Relaxed structures: Ba2IrO6

In Ba2IrO6, every Ir atom was replaced by Sb or Bi. Each began in the structure of Ba2IrO6, and the atoms and the lattice relaxed within its symmetry.

Ba2IrO6 (Fm-3m), relaxed in TM (VASP):
{"group": "Fm-3m", "cell": {"a": 8.107}, "sites": [["Ba", "8c", 0.25, 0.25, 0.25], ["Ir", "4a", 0, 0, 0], ["O", "24e", 0, 0, 0.2331]]}

Ba2SbO6 (Fm-3m), unstable to distortion according to a learned potential, relaxed in r2SCAN (VASP):
{"group": "Fm-3m", "cell": {"a": 8.372}, "sites": [["Ba", "8c", 0.25, 0.25, 0.25], ["O", "24e", 0, 0, 0.2345], ["Sb", "4a", 0, 0, 0]]}

Ba2SbO6 (Fm-3m), unstable to distortion according to a learned potential, relaxed in PBEsol (VASP):
{"group": "Fm-3m", "cell": {"a": 8.268}, "sites": [["Ba", "8c", 0.25, 0.25, 0.25], ["O", "24e", 0, 0, 0.2388], ["Sb", "4a", 0, 0, 0]]}

Ba2SbO6 (Fm-3m), unstable to distortion according to a learned potential, relaxed in TM (VASP):
{"group": "Fm-3m", "cell": {"a": 8.286}, "sites": [["Ba", "8c", 0.25, 0.25, 0.25], ["O", "24e", 0, 0, 0.2386], ["Sb", "4a", 0, 0, 0]]}

Ba2BiO6 (Fm-3m), unstable to distortion according to a learned potential, relaxed in PBEsol (VASP):
{"group": "Fm-3m", "cell": {"a": 8.293}, "sites": [["Ba", "8c", 0.25, 0.25, 0.25], ["Bi", "4a", 0, 0, 0], ["O", "24e", 0, 0, 0.2496]]}
